Relaxed structures from a DFT study of a neutral Bi atom on Si's site in clean Si(001)-2×1

They can include metastable forms and reference structures, such as a clean host or a free molecule. Learned potentials proposed many of the starting structures, and made any amorphous part.

A slab (BiH32Si223, net moment 1 μB), relaxed in r2SCAN+rVV10 with the first 64 atoms held:
256
Lattice="15.3748 0 0 0 15.3748 0 0 0 32.5" pbc="T T F"
H 1.133 1.922 6
H 2.711 1.922 6
H 4.977 1.922 6
H 6.554 1.922 6
H 8.82 1.922 6
H 10.398 1.922 6
H 12.664 1.922 6
H 14.242 1.922 6
H 1.133 5.766 6
H 2.711 5.766 6
H 4.977 5.766 6
H 6.554 5.766 6
H 8.82 5.766 6
H 10.398 5.766 6
H 12.664 5.766 6
H 14.242 5.766 6
H 1.133 9.609 6
H 2.711 9.609 6
H 4.977 9.609 6
H 6.554 9.609 6
H 8.82 9.609 6
H 10.398 9.609 6
H 12.664 9.609 6
H 14.242 9.609 6
H 1.133 13.453 6
H 2.711 13.453 6
H 4.977 13.453 6
H 6.554 13.453 6
H 8.82 13.453 6
H 10.398 13.453 6
H 12.664 13.453 6
H 14.242 13.453 6
Si 0 1.922 6.968
Si 3.844 1.922 6.968
Si 7.687 1.922 6.968
Si 11.531 1.922 6.968
Si 0 5.766 6.968
Si 3.844 5.766 6.968
Si 7.687 5.766 6.968
Si 11.531 5.766 6.968
Si 0 9.609 6.968
Si 3.844 9.609 6.968
Si 7.687 9.609 6.968
Si 11.531 9.609 6.968
Si 0 13.453 6.968
Si 3.844 13.453 6.968
Si 7.687 13.453 6.968
Si 11.531 13.453 6.968
Si 0 0 8.327
Si 3.844 0 8.327
Si 7.687 0 8.327
Si 11.531 0 8.327
Si 0 3.844 8.327
Si 3.844 3.844 8.327
Si 7.687 3.844 8.327
Si 11.531 3.844 8.327
Si 0 7.687 8.327
Si 3.844 7.687 8.327
Si 7.687 7.687 8.327
Si 11.531 7.687 8.327
Si 0 11.531 8.327
Si 3.844 11.531 8.327
Si 7.687 11.531 8.327
Si 11.531 11.531 8.327
Si 1.921 3.843 9.681
Si 5.766 3.842 9.688
Si 9.61 3.842 9.681
Si 13.454 3.843 9.688
Si 1.921 7.688 9.681
Si 5.765 7.689 9.688
Si 9.609 7.689 9.681
Si 13.454 7.688 9.688
Si 1.921 11.535 9.679
Si 5.766 11.533 9.689
Si 9.609 11.533 9.682
Si 13.455 11.535 9.686
Si 1.92 15.37 9.678
Si 5.766 15.373 9.689
Si 9.608 15.373 9.682
Si 13.454 15.371 9.686
Si 1.915 1.916 11.03
Si 9.61 1.92 11.037
Si 13.46 1.916 11.044
Si 1.919 5.765 11.036
Si 5.762 5.766 11.048
Si 9.612 5.766 11.035
Si 13.456 5.765 11.05
Si 1.915 9.615 11.03
Si 9.61 9.611 11.037
Si 13.46 9.615 11.044
Si 1.922 13.453 11.04
Si 9.609 13.453 11.041
Si 5.765 1.92 11.051
Si 5.765 9.611 11.051
Si 5.766 13.453 11.054
Si 13.454 13.453 11.054
Si 0.009 1.918 12.405
Si 3.826 1.907 12.391
Si 7.695 1.917 12.404
Si 11.532 1.907 12.391
Si 0.009 5.765 12.408
Si 3.833 5.766 12.401
Si 7.695 5.765 12.397
Si 11.526 5.766 12.401
Si 0.009 9.613 12.406
Si 3.826 9.624 12.391
Si 7.695 9.614 12.405
Si 11.532 9.623 12.391
Si 0.009 13.452 12.408
Si 3.836 13.453 12.408
Si 7.695 13.452 12.408
Si 11.523 13.453 12.407
Si 3.805 3.827 13.741
Si 11.538 3.828 13.741
Si 3.812 7.704 13.742
Si 11.545 7.703 13.742
Si 3.832 -0.001 13.77
Si 7.703 -0.001 13.77
Si 11.525 -0.001 13.769
Si 0.01 3.84 13.766
Si 7.697 3.846 13.758
Si 0.017 7.69 13.765
Si 7.704 7.684 13.757
Si 0.01 11.532 13.77
Si 3.825 11.533 13.769
Si 7.696 11.531 13.772
Si 11.518 11.533 13.768
Si 0.017 15.373 13.768
Si 5.739 3.803 15.062
Si 9.628 3.804 15.116
Si 13.453 3.838 15.103
Si 5.749 7.728 15.062
Si 9.635 7.726 15.117
Si 13.462 7.693 15.104
Si 5.76 11.535 15.104
Si 13.45 11.534 15.104
Si 5.769 15.372 15.104
Si 13.46 15.372 15.105
Si 1.915 3.839 15.157
Si 1.923 7.692 15.157
Si 1.918 11.534 15.158
Si 9.606 11.534 15.156
Si 1.925 15.372 15.158
Si 9.614 15.371 15.155
Si 5.556 5.766 16.308
Si 9.813 5.765 16.388
Si 13.479 5.765 16.448
Si 1.918 1.919 16.53
Si 5.755 1.915 16.464
Si 9.619 1.914 16.536
Si 13.456 1.918 16.454
Si 1.897 5.766 16.526
Si 1.918 9.613 16.53
Si 5.754 9.616 16.462
Si 9.619 9.616 16.536
Si 13.457 9.613 16.454
Si 1.921 13.453 16.533
Si 5.764 13.454 16.461
Si 9.612 13.453 16.534
Si 13.454 13.453 16.458
Si 7.649 1.865 17.849
Si 7.648 9.665 17.848
Si 3.874 1.913 17.86
Si 11.577 1.912 17.856
Si 15.336 1.92 17.857
Si 3.831 5.766 17.873
Bi 7.644 5.763 17.876
Si 11.627 5.765 17.873
Si 15.336 5.766 17.863
Si 3.875 9.618 17.86
Si 11.578 9.618 17.856
Si 15.336 9.613 17.857
Si 3.881 13.454 17.858
Si 7.649 13.453 17.856
Si 11.572 13.453 17.856
Si 15.336 13.453 17.857
Si 15.293 -0.001 19.218
Si 3.922 3.832 19.22
Si 11.615 3.83 19.218
Si 15.342 3.84 19.218
Si 3.875 7.7 19.222
Si 11.571 7.7 19.216
Si 15.295 7.693 19.218
Si 3.921 11.536 19.224
Si 11.609 11.536 19.221
Si 15.34 11.533 19.219
Si 7.654 11.557 19.234
Si 7.609 15.348 19.236
Si 3.874 15.37 19.226
Si 11.563 15.37 19.221
Si 7.663 3.622 19.39
Si 7.613 7.906 19.387
Si 1.889 0 20.464
Si 1.948 3.842 20.465
Si 9.682 3.815 20.525
Si 1.892 7.692 20.466
Si 9.626 7.708 20.519
Si 1.947 11.534 20.464
Si 9.64 11.532 20.471
Si 9.588 15.368 20.474
Si 13.423 0 20.692
Si 13.485 3.842 20.696
Si 13.426 7.692 20.696
Si 5.788 11.536 20.705
Si 13.481 11.532 20.692
Si 5.729 15.37 20.706
Si 5.753 3.817 20.752
Si 5.693 7.715 20.754
Si 1.923 1.92 21.799
Si 9.627 1.888 21.843
Si 1.923 5.767 21.791
Si 9.601 5.762 21.817
Si 1.925 9.614 21.8
Si 9.629 9.633 21.836
Si 9.608 13.448 21.804
Si 1.917 13.454 21.797
Si 5.749 1.895 22.142
Si 13.451 1.918 22.098
Si 5.769 5.765 22.122
Si 13.449 5.767 22.092
Si 5.751 9.638 22.142
Si 13.449 9.615 22.099
Si 5.761 13.452 22.113
Si 13.445 13.454 22.092
Si 0.107 1.814 23.33
Si 3.723 5.663 23.341
Si 11.422 5.67 23.336
Si 0.108 5.87 23.323
Si 0.107 9.504 23.327
Si 3.721 13.349 23.345
Si 11.419 13.352 23.333
Si 0.098 13.558 23.327
Si 7.801 13.558 23.342
Si 7.799 1.809 23.357
Si 3.715 2.017 23.361
Si 11.442 2.02 23.369
Si 7.802 5.867 23.355
Si 7.803 9.514 23.353
Si 3.715 9.732 23.365
Si 11.437 9.732 23.364
Si 10.554 0 24.082
Si 0.977 3.843 24.066
Si 8.672 3.837 24.079
Si 2.848 7.692 24.079
Si 10.56 7.701 24.074
Si 0.97 11.535 24.069
Si 8.68 11.538 24.084
Si 2.832 15.368 24.085
Si 3.195 3.85 24.794
Si 10.895 3.854 24.783
Si 0.623 7.684 24.778
Si 8.339 7.693 24.789
Si 3.184 11.546 24.807
Si 10.903 11.552 24.805
Si 0.607 15.37 24.783
Si 8.331 15.366 24.8

A slab (BiH32Si223, net moment 1 μB), relaxed in r2SCAN+rVV10 with the first 64 atoms held:
256
Lattice="15.3748 0 0 0 15.3748 0 0 0 32.5" pbc="T T F"
H 1.133 1.922 6
H 2.711 1.922 6
H 4.977 1.922 6
H 6.554 1.922 6
H 8.82 1.922 6
H 10.398 1.922 6
H 12.664 1.922 6
H 14.242 1.922 6
H 1.133 5.766 6
H 2.711 5.766 6
H 4.977 5.766 6
H 6.554 5.766 6
H 8.82 5.766 6
H 10.398 5.766 6
H 12.664 5.766 6
H 14.242 5.766 6
H 1.133 9.609 6
H 2.711 9.609 6
H 4.977 9.609 6
H 6.554 9.609 6
H 8.82 9.609 6
H 10.398 9.609 6
H 12.664 9.609 6
H 14.242 9.609 6
H 1.133 13.453 6
H 2.711 13.453 6
H 4.977 13.453 6
H 6.554 13.453 6
H 8.82 13.453 6
H 10.398 13.453 6
H 12.664 13.453 6
H 14.242 13.453 6
Si 0 1.922 6.968
Si 3.844 1.922 6.968
Si 7.687 1.922 6.968
Si 11.531 1.922 6.968
Si 0 5.766 6.968
Si 3.844 5.766 6.968
Si 7.687 5.766 6.968
Si 11.531 5.766 6.968
Si 0 9.609 6.968
Si 3.844 9.609 6.968
Si 7.687 9.609 6.968
Si 11.531 9.609 6.968
Si 0 13.453 6.968
Si 3.844 13.453 6.968
Si 7.687 13.453 6.968
Si 11.531 13.453 6.968
Si 0 0 8.327
Si 3.844 0 8.327
Si 7.687 0 8.327
Si 11.531 0 8.327
Si 0 3.844 8.327
Si 3.844 3.844 8.327
Si 7.687 3.844 8.327
Si 11.531 3.844 8.327
Si 0 7.687 8.327
Si 3.844 7.687 8.327
Si 7.687 7.687 8.327
Si 11.531 7.687 8.327
Si 0 11.531 8.327
Si 3.844 11.531 8.327
Si 7.687 11.531 8.327
Si 11.531 11.531 8.327
Si 1.922 0 9.684
Si 5.765 0 9.69
Si 9.61 0 9.683
Si 13.453 0 9.691
Si 1.922 3.842 9.685
Si 5.758 3.823 9.678
Si 9.617 3.823 9.67
Si 13.453 3.842 9.693
Si 1.922 7.687 9.686
Si 5.768 7.687 9.687
Si 9.607 7.687 9.68
Si 13.453 7.687 9.694
Si 1.922 11.533 9.685
Si 13.453 11.533 9.693
Si 5.758 11.552 9.678
Si 9.617 11.552 9.67
Si 1.92 1.92 11.043
Si 9.613 1.915 11.048
Si 5.727 5.746 11.024
Si 9.648 5.746 11.011
Si 1.917 5.764 11.042
Si 1.917 9.611 11.043
Si 5.727 9.629 11.024
Si 9.648 9.629 11.011
Si 1.92 13.455 11.043
Si 9.613 13.459 11.048
Si 5.762 1.915 11.062
Si 13.455 1.92 11.057
Si 13.457 5.765 11.057
Si 13.457 9.61 11.057
Si 5.762 13.46 11.062
Si 13.455 13.455 11.057
Si 7.695 5.561 12.276
Si 7.694 9.813 12.276
Si 0.008 1.92 12.415
Si 3.831 1.917 12.414
Si 7.695 1.894 12.412
Si 11.527 1.917 12.414
Si 0.008 5.763 12.418
Si 3.826 5.754 12.421
Si 11.531 5.755 12.422
Si 0.008 9.611 12.418
Si 3.826 9.621 12.421
Si 11.531 9.621 12.422
Si 0.008 13.455 12.414
Si 3.831 13.458 12.414
Si 7.695 13.48 12.412
Si 11.527 13.458 12.414
Si 0.009 0 13.779
Si 3.825 0 13.78
Si 7.696 0 13.791
Si 11.518 0 13.781
Si 0.017 3.84 13.777
Si 3.825 3.834 13.781
Si 7.704 3.788 13.796
Si 11.532 3.834 13.781
Si 0.01 7.687 13.776
Si 3.768 7.688 13.767
Bi 7.698 7.687 13.802
Si 11.572 7.688 13.77
Si 0.017 11.534 13.777
Si 3.825 11.541 13.781
Si 11.532 11.541 13.781
Si 7.704 11.587 13.797
Si 5.756 0 15.118
Si 13.451 0 15.116
Si 5.758 3.837 15.115
Si 13.464 3.84 15.119
Si 13.477 7.687 15.129
Si 5.758 11.538 15.115
Si 13.464 11.535 15.119
Si 1.916 0 15.169
Si 9.611 0 15.171
Si 1.921 3.84 15.173
Si 9.627 3.837 15.17
Si 1.891 7.687 15.182
Si 1.921 11.535 15.173
Si 9.627 11.538 15.17
Si 5.54 7.688 15.279
Si 9.827 7.687 15.334
Si 1.921 1.919 16.545
Si 5.763 1.919 16.474
Si 9.613 1.918 16.549
Si 13.456 1.919 16.47
Si 5.742 5.722 16.518
Si 1.918 5.759 16.548
Si 13.459 5.759 16.472
Si 1.918 9.616 16.548
Si 13.459 9.616 16.472
Si 5.742 9.653 16.518
Si 1.92 13.456 16.545
Si 5.763 13.456 16.474
Si 9.612 13.457 16.549
Si 13.455 13.456 16.469
Si 9.636 5.722 16.596
Si 9.636 9.653 16.595
Si 3.879 1.921 17.872
Si 7.649 1.921 17.867
Si 11.576 1.92 17.871
Si 15.336 1.92 17.869
Si 3.858 5.747 17.903
Si 11.599 5.747 17.902
Si 7.65 5.769 17.884
Si 15.337 5.762 17.875
Si 3.858 9.627 17.903
Si 7.65 9.606 17.884
Si 11.599 9.628 17.902
Si 15.337 9.613 17.875
Si 3.878 13.454 17.872
Si 7.648 13.454 17.868
Si 11.576 13.454 17.871
Si 15.336 13.455 17.869
Si 3.923 0 19.232
Si 7.655 0 19.23
Si 11.612 0 19.231
Si 15.343 0 19.231
Si 7.61 3.838 19.234
Si 15.296 3.839 19.233
Si 3.92 7.687 19.239
Si 7.655 7.687 19.244
Si 11.615 7.687 19.239
Si 15.342 7.688 19.231
Si 7.61 11.537 19.235
Si 15.296 11.537 19.233
Si 3.867 3.827 19.253
Si 11.577 3.827 19.252
Si 3.866 11.548 19.254
Si 11.577 11.548 19.252
Si 1.949 0.001 20.476
Si 9.637 -0.001 20.473
Si 1.885 3.837 20.488
Si 9.585 3.841 20.478
Si 1.946 7.688 20.479
Si 9.641 7.686 20.48
Si 1.885 11.54 20.489
Si 9.584 11.533 20.478
Si 5.795 0 20.705
Si 13.484 0 20.706
Si 5.738 3.841 20.71
Si 13.435 3.836 20.718
Si 5.792 7.687 20.712
Si 13.487 7.687 20.71
Si 5.738 11.534 20.71
Si 13.435 11.539 20.719
Si 1.918 1.916 21.815
Si 9.61 1.919 21.806
Si 1.92 5.765 21.809
Si 9.612 5.763 21.808
Si 1.92 9.611 21.808
Si 9.611 9.611 21.806
Si 1.917 13.461 21.817
Si 9.609 13.455 21.807
Si 5.769 1.919 22.11
Si 13.458 1.915 22.115
Si 5.767 5.763 22.111
Si 13.456 5.764 22.11
Si 5.767 9.611 22.11
Si 13.456 9.61 22.11
Si 5.768 13.455 22.11
Si 13.458 13.459 22.116
Si 3.734 1.816 23.344
Si 11.421 1.816 23.341
Si 7.802 2.024 23.343
Si 0.112 5.66 23.347
Si 7.802 5.659 23.342
Si 3.732 5.869 23.342
Si 11.422 5.871 23.342
Si 3.732 9.507 23.341
Si 11.421 9.506 23.341
Si 0.112 9.712 23.347
Si 7.802 9.714 23.341
Si 7.801 13.349 23.344
Si 3.734 13.56 23.345
Si 11.421 13.561 23.342
Si 0.112 2.019 23.354
Si 0.111 13.353 23.357
Si 8.677 -0.001 24.077
Si 2.854 3.843 24.075
Si 10.55 3.844 24.074
Si 0.99 7.686 24.078
Si 8.676 7.686 24.073
Si 2.855 11.534 24.075
Si 10.548 11.533 24.073
Si 0.994 15.373 24.092
Si 3.219 0.001 24.801
Si 10.897 0.001 24.793
Si 0.634 3.842 24.796
Si 8.33 3.842 24.791
Si 3.211 7.688 24.791
Si 10.896 7.689 24.79
Si 0.636 11.529 24.797
Si 8.329 11.53 24.791

A slab (BiH32Si223, net moment 1 μB), relaxed in r2SCAN+rVV10 with the first 64 atoms held:
256
Lattice="15.3748 0 0 0 15.3748 0 0 0 32.5" pbc="T T F"
H 1.133 1.922 6
H 2.711 1.922 6
H 4.977 1.922 6
H 6.554 1.922 6
H 8.82 1.922 6
H 10.398 1.922 6
H 12.664 1.922 6
H 14.242 1.922 6
H 1.133 5.766 6
H 2.711 5.766 6
H 4.977 5.766 6
H 6.554 5.766 6
H 8.82 5.766 6
H 10.398 5.766 6
H 12.664 5.766 6
H 14.242 5.766 6
H 1.133 9.609 6
H 2.711 9.609 6
H 4.977 9.609 6
H 6.554 9.609 6
H 8.82 9.609 6
H 10.398 9.609 6
H 12.664 9.609 6
H 14.242 9.609 6
H 1.133 13.453 6
H 2.711 13.453 6
H 4.977 13.453 6
H 6.554 13.453 6
H 8.82 13.453 6
H 10.398 13.453 6
H 12.664 13.453 6
H 14.242 13.453 6
Si 0 1.922 6.968
Si 3.844 1.922 6.968
Si 7.687 1.922 6.968
Si 11.531 1.922 6.968
Si 0 5.766 6.968
Si 3.844 5.766 6.968
Si 7.687 5.766 6.968
Si 11.531 5.766 6.968
Si 0 9.609 6.968
Si 3.844 9.609 6.968
Si 7.687 9.609 6.968
Si 11.531 9.609 6.968
Si 0 13.453 6.968
Si 3.844 13.453 6.968
Si 7.687 13.453 6.968
Si 11.531 13.453 6.968
Si 0 0 8.327
Si 3.844 0 8.327
Si 7.687 0 8.327
Si 11.531 0 8.327
Si 0 3.844 8.327
Si 3.844 3.844 8.327
Si 7.687 3.844 8.327
Si 11.531 3.844 8.327
Si 0 7.687 8.327
Si 3.844 7.687 8.327
Si 7.687 7.687 8.327
Si 11.531 7.687 8.327
Si 0 11.531 8.327
Si 3.844 11.531 8.327
Si 7.687 11.531 8.327
Si 11.531 11.531 8.327
Si 1.921 0 9.684
Si 5.765 0 9.69
Si 9.61 0 9.683
Si 13.453 0 9.691
Si 1.922 3.842 9.685
Si 5.758 3.823 9.678
Si 9.617 3.823 9.67
Si 13.453 3.842 9.693
Si 1.922 7.687 9.686
Si 5.768 7.688 9.687
Si 9.606 7.687 9.68
Si 13.452 7.687 9.694
Si 1.922 11.533 9.685
Si 13.453 11.533 9.693
Si 5.758 11.552 9.678
Si 9.617 11.552 9.67
Si 1.92 1.92 11.043
Si 9.613 1.915 11.048
Si 5.727 5.746 11.024
Si 9.647 5.746 11.011
Si 1.917 5.764 11.043
Si 1.917 9.61 11.043
Si 5.727 9.629 11.024
Si 9.647 9.629 11.011
Si 1.92 13.455 11.044
Si 9.613 13.459 11.048
Si 5.762 1.915 11.062
Si 13.455 1.92 11.058
Si 13.457 5.765 11.057
Si 13.456 9.61 11.057
Si 5.762 13.459 11.062
Si 13.455 13.455 11.057
Si 7.694 5.561 12.276
Si 7.694 9.814 12.276
Si 0.008 1.92 12.415
Si 3.831 1.917 12.414
Si 7.696 1.895 12.412
Si 11.527 1.917 12.414
Si 0.008 5.763 12.418
Si 3.826 5.755 12.421
Si 11.531 5.755 12.423
Si 0.008 9.612 12.418
Si 3.826 9.621 12.421
Si 11.531 9.62 12.423
Si 0.008 13.454 12.415
Si 3.831 13.458 12.414
Si 7.696 13.48 12.413
Si 11.527 13.458 12.414
Si 0.016 0 13.778
Si 3.832 0 13.782
Si 7.704 0 13.79
Si 11.525 0 13.782
Si 0.01 3.84 13.779
Si 3.818 3.834 13.78
Si 7.697 3.788 13.798
Si 11.525 3.834 13.781
Si 0.017 7.687 13.775
Si 3.776 7.688 13.769
Bi 7.709 7.687 13.801
Si 11.58 7.688 13.772
Si 0.01 11.534 13.778
Si 3.818 11.541 13.78
Si 11.525 11.541 13.78
Si 7.697 11.586 13.798
Si 5.766 0 15.118
Si 13.461 0 15.116
Si 5.748 3.836 15.116
Si 13.454 3.84 15.12
Si 13.486 7.688 15.13
Si 5.748 11.539 15.116
Si 13.454 11.535 15.12
Si 1.924 0 15.17
Si 9.618 0 15.171
Si 1.913 3.84 15.173
Si 9.619 3.837 15.17
Si 1.898 7.687 15.182
Si 1.913 11.535 15.173
Si 9.62 11.538 15.17
Si 5.552 7.688 15.278
Si 9.837 7.687 15.337
Si 1.92 1.919 16.546
Si 5.763 1.918 16.474
Si 13.456 1.919 16.47
Si 5.742 5.722 16.518
Si 1.918 5.759 16.548
Si 13.458 5.759 16.473
Si 1.917 9.616 16.549
Si 13.459 9.616 16.473
Si 5.742 9.653 16.518
Si 1.92 13.456 16.545
Si 5.763 13.456 16.474
Si 9.613 13.456 16.55
Si 13.456 13.456 16.47
Si 9.613 1.918 16.55
Si 9.637 5.721 16.597
Si 9.637 9.653 16.597
Si 3.879 1.92 17.872
Si 7.648 1.922 17.868
Si 11.576 1.92 17.872
Si 15.336 1.921 17.87
Si 3.858 5.748 17.902
Si 11.599 5.748 17.904
Si 7.65 5.767 17.884
Si 15.336 5.761 17.876
Si 3.858 9.627 17.902
Si 7.65 9.607 17.883
Si 11.6 9.627 17.904
Si 15.336 9.614 17.877
Si 3.878 13.455 17.872
Si 7.649 13.453 17.867
Si 11.576 13.455 17.872
Si 15.336 13.454 17.871
Si 3.876 0 19.234
Si 7.609 0 19.229
Si 11.568 0 19.233
Si 15.297 0 19.232
Si 7.655 3.839 19.236
Si 15.341 3.838 19.235
Si 3.874 7.688 19.239
Si 7.611 7.688 19.243
Si 11.572 7.687 19.242
Si 15.296 7.687 19.231
Si 7.655 11.536 19.235
Si 15.341 11.537 19.237
Si 3.912 3.827 19.252
Si 11.623 3.826 19.253
Si 3.911 11.548 19.252
Si 11.624 11.549 19.253
Si 1.893 0 20.477
Si 9.583 0 20.471
Si 1.94 3.835 20.488
Si 9.638 3.841 20.479
Si 1.891 7.687 20.479
Si 9.588 7.688 20.48
Si 1.94 11.539 20.491
Si 9.638 11.534 20.477
Si 5.738 0 20.704
Si 13.428 0 20.708
Si 5.794 3.841 20.71
Si 13.492 3.836 20.721
Si 5.735 7.687 20.71
Si 13.431 7.688 20.713
Si 5.794 11.534 20.709
Si 13.492 11.539 20.722
Si 1.915 1.916 21.817
Si 9.61 1.918 21.807
Si 1.92 5.764 21.807
Si 9.611 5.764 21.807
Si 1.921 9.609 21.81
Si 9.61 9.612 21.807
Si 1.916 13.46 21.817
Si 9.609 13.456 21.804
Si 5.768 1.919 22.109
Si 13.459 1.915 22.119
Si 5.765 5.766 22.109
Si 13.458 5.763 22.113
Si 5.766 9.611 22.108
Si 13.457 9.611 22.114
Si 5.769 13.455 22.109
Si 13.458 13.462 22.119
Si 7.8 1.812 23.341
Si 3.735 2.027 23.342
Si 11.419 2.023 23.345
Si 3.731 5.662 23.341
Si 11.422 5.663 23.342
Si 0.116 5.87 23.348
Si 7.8 5.868 23.341
Si 0.114 9.502 23.348
Si 7.801 9.506 23.343
Si 3.732 9.713 23.344
Si 11.422 9.716 23.341
Si 3.735 13.352 23.343
Si 11.417 13.352 23.342
Si 7.802 13.56 23.341
Si 0.114 1.811 23.361
Si 0.113 13.564 23.36
Si 2.863 0.002 24.082
Si 10.538 0.001 24.082
Si 0.991 3.841 24.083
Si 8.672 3.84 24.071
Si 2.855 7.688 24.081
Si 10.547 7.69 24.072
Si 0.987 11.532 24.078
Si 8.677 11.532 24.076
Si 0.647 0 24.814
Si 3.214 3.845 24.793
Si 10.891 3.844 24.786
Si 0.635 7.686 24.802
Si 8.328 7.686 24.787
Si 3.208 11.533 24.788
Si 10.897 11.534 24.791
Si 8.317 15.373 24.799
